Relaxed structures from a DFT study of EtOH adsorbed on bare θ-TaN(0001), ending in Ta

They can include metastable forms and reference structures, such as a clean host or a free molecule. Learned potentials proposed many of the starting structures, and made any amorphous part.

A slab (C2H6N36OTa48), relaxed in r2SCAN+rVV10 with the first 36 atoms held:
93
Lattice="10.1499 0 0 -5.0749 8.79 0 0 0 30" pbc="T T F"
Ta 0 0 5
Ta 5.075 0 5
Ta 2.537 1.465 5
Ta 7.612 1.465 5
Ta 0 2.93 5
Ta 5.075 2.93 5
Ta -2.537 4.395 5
Ta 2.537 4.395 5
Ta 0 5.86 5
Ta 5.075 5.86 5
Ta -2.537 7.325 5
Ta 2.537 7.325 5
N 3.383 0 6.44
N 8.458 0 6.44
N 0.846 1.465 6.44
N 5.921 1.465 6.44
N -1.692 2.93 6.44
N 3.383 2.93 6.44
N 0.846 4.395 6.44
N 5.921 4.395 6.44
N -1.692 5.86 6.44
N 3.383 5.86 6.44
N -4.229 7.325 6.44
N 0.846 7.325 6.44
Ta 0 0 7.88
Ta 5.075 0 7.88
Ta 2.537 1.465 7.88
Ta 7.612 1.465 7.88
Ta 0 2.93 7.88
Ta 5.075 2.93 7.88
Ta -2.537 4.395 7.88
Ta 2.537 4.395 7.88
Ta 0 5.86 7.88
Ta 5.075 5.86 7.88
Ta -2.537 7.325 7.88
Ta 2.537 7.325 7.88
N 3.383 -0.001 9.322
N 0.845 1.465 9.322
N 5.92 1.464 9.322
N -1.693 2.932 9.325
N 3.383 2.93 9.322
N 0.845 4.394 9.323
N 5.923 4.394 9.325
N -1.694 5.857 9.325
N 3.383 5.859 9.322
N -4.229 7.324 9.321
N 0.845 7.324 9.322
N 3.383 8.789 9.321
Ta 0 0.001 10.767
Ta 5.075 -0.001 10.767
Ta 2.538 1.466 10.766
Ta 7.612 1.466 10.768
Ta -0.002 2.933 10.771
Ta 5.078 2.93 10.77
Ta -2.537 4.395 10.782
Ta 2.538 4.395 10.768
Ta -0.002 5.857 10.77
Ta 5.077 5.86 10.769
Ta -2.538 7.324 10.768
Ta 2.537 7.324 10.765
N 3.382 0.002 12.173
N 0.843 1.468 12.175
N 5.919 1.463 12.175
N 3.386 2.929 12.175
N 8.454 2.932 12.194
N 0.847 4.394 12.18
N 5.93 4.394 12.188
N -1.697 5.854 12.191
N 3.385 5.858 12.175
N -4.231 7.327 12.174
N 0.843 7.318 12.175
N 3.382 8.785 12.171
Ta 7.618 1.432 13.63
Ta 2.536 1.468 13.64
Ta 0.013 2.9 13.641
Ta 5.066 2.928 13.639
Ta 2.543 4.391 13.646
Ta 0.009 5.88 13.637
Ta 5.063 5.862 13.637
Ta 2.533 7.316 13.64
Ta -2.539 7.353 13.633
Ta -0.004 8.789 13.645
Ta 5.066 8.788 13.646
Ta -2.54 4.404 13.748
O -2.309 4.325 15.921
H 7.825 3.404 16.222
H -2.543 6.237 16.547
H 5.395 5.112 16.805
C -2.619 5.252 17.008
C 6.161 4.99 17.574
H -1.824 5.144 17.75
H 6.083 3.979 17.982
H 5.961 5.698 18.38

A slab (C2H6N36OTa48), relaxed in r2SCAN+rVV10 with the first 36 atoms held:
93
Lattice="10.1499 0 0 -5.0749 8.79 0 0 0 30" pbc="T T F"
Ta 0 0 5
Ta 5.075 0 5
Ta 2.537 1.465 5
Ta 7.612 1.465 5
Ta 0 2.93 5
Ta 5.075 2.93 5
Ta -2.537 4.395 5
Ta 2.537 4.395 5
Ta 0 5.86 5
Ta 5.075 5.86 5
Ta -2.537 7.325 5
Ta 2.537 7.325 5
N 3.383 0 6.44
N 8.458 0 6.44
N 0.846 1.465 6.44
N 5.921 1.465 6.44
N -1.692 2.93 6.44
N 3.383 2.93 6.44
N 0.846 4.395 6.44
N 5.921 4.395 6.44
N -1.692 5.86 6.44
N 3.383 5.86 6.44
N -4.229 7.325 6.44
N 0.846 7.325 6.44
Ta 0 0 7.88
Ta 5.075 0 7.88
Ta 2.537 1.465 7.88
Ta 7.612 1.465 7.88
Ta 0 2.93 7.88
Ta 5.075 2.93 7.88
Ta -2.537 4.395 7.88
Ta 2.537 4.395 7.88
Ta 0 5.86 7.88
Ta 5.075 5.86 7.88
Ta -2.537 7.325 7.88
Ta 2.537 7.325 7.88
N 8.458 0 9.322
N 0.845 1.464 9.322
N 5.921 1.464 9.322
N -1.694 2.932 9.325
N 3.382 2.93 9.322
N 0.845 4.394 9.322
N 5.923 4.394 9.325
N -1.694 5.856 9.325
N 3.383 5.859 9.322
N -4.229 7.324 9.322
N 0.845 7.325 9.322
N -1.692 8.788 9.322
Ta -0.001 0.001 10.768
Ta 5.074 0 10.767
Ta 2.537 1.464 10.765
Ta 7.611 1.468 10.77
Ta -0.001 2.932 10.77
Ta 5.077 2.93 10.769
Ta 2.538 4.395 10.767
Ta 7.612 4.394 10.782
Ta -0.001 5.859 10.768
Ta 5.078 5.86 10.77
Ta -2.539 7.321 10.769
Ta 2.538 7.326 10.765
N 8.454 0.003 12.176
N 0.844 1.465 12.175
N 5.92 1.462 12.176
N -1.696 2.936 12.189
N 3.381 2.926 12.171
N 0.848 4.394 12.174
N 5.924 4.393 12.195
N -1.695 5.851 12.19
N 3.385 5.86 12.174
N 0.846 7.325 12.173
N 5.919 7.326 12.178
N -1.696 8.784 12.175
Ta 10.144 0.003 13.646
Ta 2.534 1.454 13.639
Ta 7.616 1.453 13.642
Ta 0.013 2.921 13.64
Ta 5.04 2.921 13.632
Ta 2.541 4.388 13.647
Ta 0.022 5.87 13.633
Ta 5.039 5.859 13.636
Ta -2.527 7.338 13.635
Ta 2.538 7.327 13.64
Ta -0.002 8.785 13.644
Ta -2.53 4.397 13.749
O 7.422 4.46 15.92
H 6.495 4.361 16.183
H -0.898 5.035 16.573
H -2.385 7.026 16.763
C -1.892 4.946 17.013
C -2.407 6.258 17.541
H -1.874 4.161 17.773
H -3.43 6.167 17.913
H -1.773 6.591 18.365

A slab (C2H6N36OTa48), relaxed in r2SCAN+rVV10 with the first 36 atoms held:
93
Lattice="10.1499 0 0 -5.0749 8.79 0 0 0 30" pbc="T T F"
Ta 0 0 5
Ta 5.075 0 5
Ta 2.537 1.465 5
Ta 7.612 1.465 5
Ta 0 2.93 5
Ta 5.075 2.93 5
Ta -2.537 4.395 5
Ta 2.537 4.395 5
Ta 0 5.86 5
Ta 5.075 5.86 5
Ta -2.537 7.325 5
Ta 2.537 7.325 5
N 3.383 0 6.44
N 8.458 0 6.44
N 0.846 1.465 6.44
N 5.921 1.465 6.44
N -1.692 2.93 6.44
N 3.383 2.93 6.44
N 0.846 4.395 6.44
N 5.921 4.395 6.44
N -1.692 5.86 6.44
N 3.383 5.86 6.44
N -4.229 7.325 6.44
N 0.846 7.325 6.44
Ta 0 0 7.88
Ta 5.075 0 7.88
Ta 2.537 1.465 7.88
Ta 7.612 1.465 7.88
Ta 0 2.93 7.88
Ta 5.075 2.93 7.88
Ta -2.537 4.395 7.88
Ta 2.537 4.395 7.88
Ta 0 5.86 7.88
Ta 5.075 5.86 7.88
Ta -2.537 7.325 7.88
Ta 2.537 7.325 7.88
N 3.383 0 9.322
N 0.845 1.465 9.322
N 5.92 1.464 9.322
N -1.693 2.932 9.325
N 3.383 2.93 9.322
N 0.845 4.394 9.323
N 5.923 4.394 9.325
N -1.694 5.857 9.325
N 3.383 5.859 9.322
N -4.229 7.324 9.321
N 0.845 7.324 9.322
N 3.383 8.789 9.321
Ta 0 0.001 10.767
Ta 5.075 -0.001 10.767
Ta 2.537 1.466 10.766
Ta 7.612 1.466 10.768
Ta -0.002 2.933 10.772
Ta 5.077 2.93 10.77
Ta -2.537 4.395 10.782
Ta 2.538 4.395 10.768
Ta -0.003 5.857 10.77
Ta 5.077 5.86 10.769
Ta -2.538 7.324 10.768
Ta 2.537 7.324 10.765
N 3.382 0.002 12.173
N 0.842 1.468 12.176
N 5.919 1.463 12.175
N 3.385 2.929 12.175
N 8.453 2.933 12.194
N 0.847 4.394 12.18
N 5.93 4.394 12.188
N -1.697 5.854 12.191
N 3.385 5.858 12.175
N 0.843 7.319 12.175
N 5.919 7.327 12.174
N 3.382 8.785 12.171
Ta 7.617 1.432 13.63
Ta 2.535 1.468 13.64
Ta 0.012 2.9 13.642
Ta 5.066 2.927 13.639
Ta 2.543 4.391 13.646
Ta 0.009 5.88 13.637
Ta 5.062 5.863 13.637
Ta 2.533 7.316 13.639
Ta -2.539 7.353 13.632
Ta -0.004 8.789 13.646
Ta 5.065 8.788 13.646
Ta -2.541 4.404 13.749
O -2.332 4.331 15.925
H 7.763 3.413 16.231
H -2.47 6.257 16.539
H 5.408 5.256 16.785
C -2.602 5.279 17.004
C 6.161 5.095 17.559
H -1.821 5.134 17.753
H 6.023 4.092 17.97
H 5.994 5.817 18.36

A slab (C2H6N36OTa48), relaxed in r2SCAN+rVV10 with the first 36 atoms held:
93
Lattice="10.1499 0 0 -5.0749 8.79 0 0 0 30" pbc="T T F"
Ta 0 0 5
Ta 5.075 0 5
Ta 2.537 1.465 5
Ta 7.612 1.465 5
Ta 0 2.93 5
Ta 5.075 2.93 5
Ta -2.537 4.395 5
Ta 2.537 4.395 5
Ta 0 5.86 5
Ta 5.075 5.86 5
Ta -2.537 7.325 5
Ta 2.537 7.325 5
N 3.383 0 6.44
N 8.458 0 6.44
N 0.846 1.465 6.44
N 5.921 1.465 6.44
N -1.692 2.93 6.44
N 3.383 2.93 6.44
N 0.846 4.395 6.44
N 5.921 4.395 6.44
N -1.692 5.86 6.44
N 3.383 5.86 6.44
N -4.229 7.325 6.44
N 0.846 7.325 6.44
Ta 0 0 7.88
Ta 5.075 0 7.88
Ta 2.537 1.465 7.88
Ta 7.612 1.465 7.88
Ta 0 2.93 7.88
Ta 5.075 2.93 7.88
Ta -2.537 4.395 7.88
Ta 2.537 4.395 7.88
Ta 0 5.86 7.88
Ta 5.075 5.86 7.88
Ta -2.537 7.325 7.88
Ta 2.537 7.325 7.88
N 3.382 0.002 9.325
N 8.458 0 9.322
N 0.848 1.464 9.325
N 5.92 1.464 9.323
N 3.381 2.927 9.325
N 8.458 2.928 9.322
N 0.845 4.394 9.322
N 5.92 4.394 9.322
N -1.691 5.859 9.321
N 3.383 5.86 9.322
N 0.845 7.325 9.322
N 5.92 7.324 9.322
Ta 0.003 0 10.77
Ta 5.073 0.003 10.772
Ta 2.538 1.464 10.782
Ta 7.613 1.465 10.768
Ta 0.003 2.93 10.769
Ta 5.073 2.927 10.77
Ta 2.537 4.394 10.768
Ta 7.612 4.394 10.765
Ta 0 5.861 10.767
Ta 5.075 5.859 10.767
Ta -2.538 7.326 10.768
Ta 2.538 7.326 10.766
N 3.378 0.002 12.194
N 0.855 1.464 12.188
N 5.922 1.464 12.18
N -1.69 2.928 12.175
N 3.378 2.924 12.191
N 0.844 4.397 12.174
N 5.918 4.389 12.175
N -1.693 5.855 12.171
N 3.382 5.862 12.173
N 0.842 7.328 12.176
N 5.919 7.322 12.175
N 3.385 8.788 12.175
Ta 7.618 1.461 13.646
Ta -0.012 2.931 13.637
Ta 5.084 2.95 13.636
Ta 2.537 4.423 13.633
Ta 7.609 4.385 13.639
Ta -0.009 5.857 13.646
Ta 5.071 5.858 13.645
Ta -2.534 7.292 13.63
Ta 2.535 7.328 13.64
Ta 0.012 8.76 13.642
Ta 5.066 8.786 13.639
Ta 2.534 1.473 13.748
O 2.756 1.396 15.922
H 2.676 0.481 16.229
H 2.684 3.322 16.544
H 0.374 2.407 16.776
C 2.513 2.348 17.004
C 1.118 2.21 17.552
H 3.283 2.172 17.757
H 0.941 1.21 17.953
H 0.973 2.932 18.359

A slab (C2H6N36OTa48), relaxed in r2SCAN+rVV10 with the first 36 atoms held:
93
Lattice="10.1499 0 0 -5.0749 8.79 0 0 0 30" pbc="T T F"
Ta 0 0 5
Ta 5.075 0 5
Ta 2.537 1.465 5
Ta 7.612 1.465 5
Ta 0 2.93 5
Ta 5.075 2.93 5
Ta -2.537 4.395 5
Ta 2.537 4.395 5
Ta 0 5.86 5
Ta 5.075 5.86 5
Ta -2.537 7.325 5
Ta 2.537 7.325 5
N 3.383 0 6.44
N 8.458 0 6.44
N 0.846 1.465 6.44
N 5.921 1.465 6.44
N -1.692 2.93 6.44
N 3.383 2.93 6.44
N 0.846 4.395 6.44
N 5.921 4.395 6.44
N -1.692 5.86 6.44
N 3.383 5.86 6.44
N -4.229 7.325 6.44
N 0.846 7.325 6.44
Ta 0 0 7.88
Ta 5.075 0 7.88
Ta 2.537 1.465 7.88
Ta 7.612 1.465 7.88
Ta 0 2.93 7.88
Ta 5.075 2.93 7.88
Ta -2.537 4.395 7.88
Ta 2.537 4.395 7.88
Ta 0 5.86 7.88
Ta 5.075 5.86 7.88
Ta -2.537 7.325 7.88
Ta 2.537 7.325 7.88
N 8.458 0.001 9.323
N 0.845 1.466 9.323
N 5.92 1.463 9.323
N -1.694 2.932 9.324
N 3.383 2.928 9.323
N 0.845 4.395 9.321
N 5.923 4.395 9.325
N -1.694 5.859 9.329
N 3.385 5.859 9.321
N -4.227 7.324 9.325
N 0.845 7.324 9.321
N -1.694 8.787 9.324
Ta 0 0.002 10.767
Ta 2.536 1.464 10.768
Ta 7.611 1.466 10.768
Ta -0.002 2.934 10.768
Ta 5.075 2.928 10.767
Ta -2.538 4.395 10.778
Ta 2.539 4.394 10.763
Ta 0.001 5.86 10.768
Ta 5.077 5.86 10.771
Ta -2.538 7.325 10.779
Ta 2.539 7.326 10.763
Ta -0.002 8.785 10.768
N 3.378 0 12.19
N 8.46 0.003 12.179
N 0.843 1.468 12.178
N 5.917 1.458 12.179
N 3.384 2.925 12.179
N 8.454 2.927 12.191
N 0.856 4.394 12.174
N 5.92 4.388 12.19
N -1.688 5.858 12.214
N 3.369 5.858 12.168
N -4.23 7.329 12.19
N 0.857 7.324 12.174
Ta 5.085 0.024 13.636
Ta 10.138 0.01 13.639
Ta 2.539 1.445 13.648
Ta 7.617 1.483 13.649
Ta 0.013 2.904 13.637
Ta 5.066 2.918 13.64
Ta 2.539 4.393 13.638
Ta 0.06 5.859 13.64
Ta 5.028 5.856 13.637
Ta 2.541 7.323 13.637
Ta 7.603 4.377 13.66
Ta -2.552 7.343 13.665
H 6.559 5.877 14.664
O -1.501 5.851 15.005
C -1.545 5.74 16.472
H -0.944 4.863 16.717
H -2.59 5.545 16.724
H 0.008 7.185 16.831
H -1.634 7.859 16.844
C -1.028 6.994 17.12
H -1.07 6.872 18.205

A slab (C2H6N36OTa48), relaxed in rev-vdW-DF2 with the first 36 atoms held:
93
Lattice="10.1844 0 0 -5.0922 8.8199 0 0 0 30.102" pbc="T T F"
Ta 0 0 5.017
Ta 5.092 0 5.017
Ta 2.546 1.47 5.017
Ta 7.638 1.47 5.017
Ta 0 2.94 5.017
Ta 5.092 2.94 5.017
Ta -2.546 4.41 5.017
Ta 2.546 4.41 5.017
Ta 0 5.88 5.017
Ta 5.092 5.88 5.017
Ta -2.546 7.35 5.017
Ta 2.546 7.35 5.017
N 3.394 0 6.462
N 8.487 0 6.462
N 0.849 1.47 6.462
N 5.941 1.47 6.462
N -1.698 2.94 6.462
N 3.395 2.94 6.462
N 0.849 4.41 6.462
N 5.941 4.41 6.462
N -1.698 5.88 6.462
N 3.394 5.88 6.462
N -4.243 7.35 6.462
N 0.849 7.35 6.462
Ta 0 0 7.907
Ta 5.092 0 7.907
Ta 2.546 1.47 7.907
Ta 7.638 1.47 7.907
Ta 0 2.94 7.907
Ta 5.092 2.94 7.907
Ta -2.546 4.41 7.907
Ta 2.546 4.41 7.907
Ta 0 5.88 7.907
Ta 5.092 5.88 7.907
Ta -2.546 7.35 7.907
Ta 2.546 7.35 7.907
N 8.486 0 9.354
N 0.848 1.469 9.354
N 5.941 1.47 9.354
N -1.699 2.942 9.356
N 3.394 2.94 9.354
N 0.848 4.409 9.353
N 5.943 4.409 9.357
N -1.699 5.877 9.356
N 3.394 5.879 9.354
N -4.244 7.349 9.354
N 0.848 7.35 9.354
N -1.698 8.819 9.354
Ta -0.001 0 10.804
Ta 5.092 0 10.803
Ta 2.546 1.469 10.802
Ta 7.638 1.473 10.806
Ta -0.001 2.941 10.806
Ta 5.094 2.941 10.805
Ta -2.547 4.41 10.816
Ta 2.546 4.41 10.803
Ta -0.001 5.879 10.804
Ta 5.095 5.88 10.806
Ta -2.547 7.346 10.805
Ta 2.546 7.351 10.802
N 8.484 0.003 12.218
N 0.847 1.469 12.218
N 5.941 1.468 12.219
N -1.702 2.948 12.23
N 3.392 2.937 12.215
N 0.85 4.409 12.216
N 5.947 4.409 12.237
N -1.702 5.869 12.231
N 3.395 5.879 12.216
N -4.244 7.35 12.22
N 0.849 7.351 12.216
N -1.701 8.815 12.218
Ta 10.18 0.001 13.688
Ta 2.543 1.461 13.683
Ta 7.642 1.46 13.684
Ta 0.012 2.933 13.682
Ta 5.062 2.934 13.676
Ta 2.547 4.404 13.69
Ta 0.019 5.887 13.676
Ta 5.06 5.879 13.679
Ta -2.539 7.361 13.678
Ta 2.546 7.352 13.684
Ta 0 8.817 13.687
Ta -2.534 4.412 13.781
O 7.427 4.459 15.964
H 6.479 4.4 16.215
H -0.88 4.837 16.647
H -2.166 6.971 16.878
C -1.89 4.837 17.082
C -2.273 6.186 17.643
H -1.955 4.03 17.828
H -3.31 6.194 18.011
H -1.609 6.433 18.485

A slab (C2H6N36OTa48), relaxed in vdW-DF2 with the first 36 atoms held:
93
Lattice="10.427 0 0 -5.2135 9.03 0 0 0 30.819" pbc="T T F"
Ta 0 0 5.137
Ta 5.214 0 5.137
Ta 2.606 1.505 5.137
Ta 7.82 1.505 5.137
Ta 0 3.01 5.137
Ta 5.214 3.01 5.137
Ta -2.606 4.515 5.137
Ta 2.606 4.515 5.137
Ta 0 6.02 5.137
Ta 5.213 6.02 5.137
Ta -2.606 7.525 5.137
Ta 2.606 7.525 5.137
N 3.475 0 6.616
N 8.689 0 6.616
N 0.869 1.505 6.616
N 6.083 1.505 6.616
N -1.738 3.01 6.616
N 3.475 3.01 6.616
N 0.869 4.515 6.616
N 6.083 4.515 6.616
N -1.738 6.02 6.616
N 3.475 6.02 6.616
N -4.345 7.525 6.616
N 0.869 7.525 6.616
Ta 0 0 8.095
Ta 5.214 0 8.095
Ta 2.606 1.505 8.095
Ta 7.82 1.505 8.095
Ta 0 3.01 8.095
Ta 5.214 3.01 8.095
Ta -2.606 4.515 8.095
Ta 2.606 4.515 8.095
Ta 0 6.02 8.095
Ta 5.213 6.02 8.095
Ta -2.606 7.525 8.095
Ta 2.606 7.525 8.095
N 8.689 0 9.576
N 0.868 1.504 9.576
N 6.082 1.504 9.576
N -1.74 3.012 9.579
N 3.475 3.01 9.576
N 0.868 4.514 9.575
N 6.085 4.514 9.579
N -1.74 6.017 9.579
N 3.475 6.019 9.576
N -4.345 7.524 9.576
N 0.868 7.525 9.576
N -1.738 9.029 9.576
Ta 0 0.001 11.062
Ta 5.213 0 11.061
Ta 2.606 1.504 11.06
Ta 7.819 1.509 11.065
Ta -0.001 3.012 11.064
Ta 5.216 3.01 11.064
Ta 2.607 4.515 11.061
Ta 7.819 4.515 11.078
Ta -0.001 6.019 11.063
Ta 5.217 6.02 11.065
Ta -2.608 7.521 11.064
Ta 2.607 7.526 11.06
N 8.685 0.003 12.5
N 0.868 1.504 12.499
N 6.081 1.502 12.501
N -1.743 3.019 12.516
N 3.475 3.007 12.497
N 0.871 4.514 12.498
N 6.087 4.513 12.521
N -1.743 6.008 12.516
N 3.477 6.019 12.498
N 0.869 7.524 12.497
N 6.081 7.526 12.501
N -1.742 9.024 12.499
Ta 10.424 0 14.023
Ta 2.604 1.496 14.016
Ta 7.828 1.486 14.015
Ta 0.016 2.997 14.014
Ta 5.178 3.004 14.008
Ta 2.607 4.509 14.023
Ta 0.02 6.029 14.009
Ta 5.176 6.019 14.011
Ta -2.597 7.54 14.009
Ta 2.605 7.526 14.017
Ta -0.001 9.027 14.021
Ta -2.593 4.515 14.128
O 7.618 4.522 16.38
H 6.686 4.449 16.662
H -0.906 4.782 17.091
C -1.899 4.782 17.536
H -2.12 6.936 17.514
H -1.993 3.927 18.208
C -2.236 6.104 18.211
H -3.259 6.106 18.595
H -1.557 6.26 19.053

A slab (C2H6N36OTa48), relaxed in rev-vdW-DF2 with the first 36 atoms held:
93
Lattice="10.1844 0 0 -5.0922 8.8199 0 0 0 30.102" pbc="T T F"
Ta 0 0 5.017
Ta 5.092 0 5.017
Ta 2.546 1.47 5.017
Ta 7.638 1.47 5.017
Ta 0 2.94 5.017
Ta 5.092 2.94 5.017
Ta -2.546 4.41 5.017
Ta 2.546 4.41 5.017
Ta 0 5.88 5.017
Ta 5.092 5.88 5.017
Ta -2.546 7.35 5.017
Ta 2.546 7.35 5.017
N 3.394 0 6.462
N 8.487 0 6.462
N 0.849 1.47 6.462
N 5.941 1.47 6.462
N -1.698 2.94 6.462
N 3.395 2.94 6.462
N 0.849 4.41 6.462
N 5.941 4.41 6.462
N -1.698 5.88 6.462
N 3.394 5.88 6.462
N -4.243 7.35 6.462
N 0.849 7.35 6.462
Ta 0 0 7.907
Ta 5.092 0 7.907
Ta 2.546 1.47 7.907
Ta 7.638 1.47 7.907
Ta 0 2.94 7.907
Ta 5.092 2.94 7.907
Ta -2.546 4.41 7.907
Ta 2.546 4.41 7.907
Ta 0 5.88 7.907
Ta 5.092 5.88 7.907
Ta -2.546 7.35 7.907
Ta 2.546 7.35 7.907
N 8.487 0.001 9.355
N 0.848 1.471 9.355
N 5.94 1.468 9.356
N -1.699 2.942 9.356
N 3.395 2.938 9.355
N 0.848 4.41 9.353
N 5.943 4.41 9.357
N -1.7 5.88 9.36
N 3.397 5.879 9.353
N -4.241 7.349 9.357
N 0.848 7.349 9.352
N -1.699 8.817 9.356
Ta 0 0.002 10.803
Ta 2.545 1.469 10.805
Ta 7.637 1.471 10.805
Ta -0.002 2.945 10.804
Ta 5.093 2.938 10.803
Ta -2.546 4.41 10.813
Ta 2.548 4.409 10.799
Ta 0.001 5.88 10.802
Ta 5.095 5.88 10.807
Ta -2.546 7.349 10.814
Ta 2.548 7.351 10.799
Ta -0.002 8.814 10.804
N 8.489 0.003 12.221
N 0.846 1.473 12.221
N 5.938 1.463 12.221
N 3.395 2.935 12.222
N 8.484 2.939 12.234
N 0.858 4.409 12.216
N 5.941 4.403 12.232
N 3.38 5.878 12.21
N 0.859 7.349 12.216
N -4.243 7.354 12.233
N -1.701 8.819 12.234
N -1.693 5.878 12.254
Ta 5.103 0.024 13.678
Ta 10.174 0.009 13.683
Ta 2.548 1.449 13.691
Ta 7.643 1.488 13.692
Ta 0.013 2.914 13.68
Ta 5.085 2.93 13.684
Ta 2.548 4.408 13.681
Ta 7.628 4.394 13.704
Ta 0.062 5.879 13.68
Ta 5.05 5.875 13.68
Ta 2.55 7.35 13.68
Ta -2.561 7.363 13.71
H 6.576 5.912 14.739
O -1.501 5.866 15.061
C -1.536 5.762 16.534
H -0.967 4.854 16.781
H -2.595 5.612 16.797
H 0.092 7.142 16.894
H -1.528 7.897 16.896
C -0.96 6.998 17.18
H -1.014 6.882 18.273

A slab (C2H6N36OTa48), relaxed in vdW-DF2 with the first 36 atoms held:
93
Lattice="10.427 0 0 -5.2135 9.03 0 0 0 30.819" pbc="T T F"
Ta 0 0 5.137
Ta 5.214 0 5.137
Ta 2.606 1.505 5.137
Ta 7.82 1.505 5.137
Ta 0 3.01 5.137
Ta 5.214 3.01 5.137
Ta -2.606 4.515 5.137
Ta 2.606 4.515 5.137
Ta 0 6.02 5.137
Ta 5.213 6.02 5.137
Ta -2.606 7.525 5.137
Ta 2.606 7.525 5.137
N 3.475 0 6.616
N 8.689 0 6.616
N 0.869 1.505 6.616
N 6.083 1.505 6.616
N -1.738 3.01 6.616
N 3.475 3.01 6.616
N 0.869 4.515 6.616
N 6.083 4.515 6.616
N -1.738 6.02 6.616
N 3.475 6.02 6.616
N -4.345 7.525 6.616
N 0.869 7.525 6.616
Ta 0 0 8.095
Ta 5.214 0 8.095
Ta 2.606 1.505 8.095
Ta 7.82 1.505 8.095
Ta 0 3.01 8.095
Ta 5.214 3.01 8.095
Ta -2.606 4.515 8.095
Ta 2.606 4.515 8.095
Ta 0 6.02 8.095
Ta 5.213 6.02 8.095
Ta -2.606 7.525 8.095
Ta 2.606 7.525 8.095
N 8.689 0.001 9.577
N 0.868 1.506 9.578
N 6.081 1.503 9.578
N -1.739 3.012 9.578
N 3.475 3.008 9.578
N 0.868 4.515 9.575
N 6.085 4.515 9.58
N -1.741 6.02 9.584
N 3.478 6.019 9.576
N -4.342 7.524 9.58
N 0.868 7.524 9.575
N -1.74 9.027 9.578
Ta 0 0.003 11.061
Ta 2.605 1.505 11.062
Ta 7.818 1.505 11.062
Ta -0.002 3.016 11.062
Ta 5.214 3.007 11.061
Ta -2.607 4.515 11.073
Ta 2.609 4.514 11.057
Ta 0 6.02 11.062
Ta 5.218 6.02 11.066
Ta -2.607 7.525 11.074
Ta 2.609 7.525 11.057
Ta -0.003 9.023 11.062
N 3.467 -0.001 12.517
N 8.691 0.002 12.503
N 0.864 1.51 12.503
N 6.078 1.497 12.502
N 3.476 3.006 12.504
N 8.682 3.008 12.518
N 0.879 4.519 12.499
N 6.084 4.506 12.518
N -1.735 6.018 12.545
N 3.466 6.018 12.493
N -4.343 7.531 12.519
N 0.88 7.519 12.499
Ta 5.23 0.035 14.01
Ta 10.416 0.007 14.014
Ta 2.611 1.481 14.024
Ta 7.827 1.526 14.024
Ta 0.018 2.974 14.012
Ta 5.205 3.002 14.015
Ta 2.603 4.51 14.013
Ta 7.81 4.479 14.036
Ta 0.072 6.019 14.019
Ta 5.139 6.015 14.014
Ta 2.604 7.526 14.012
Ta -2.621 7.559 14.043
H 6.742 6.037 14.992
O -1.527 6.009 15.429
C -1.575 5.885 16.927
H -1.03 4.971 17.161
H -2.629 5.755 17.176
H 0.075 7.231 17.346
H -1.519 8.014 17.348
C -0.976 7.104 17.612
H -1.046 6.961 18.693
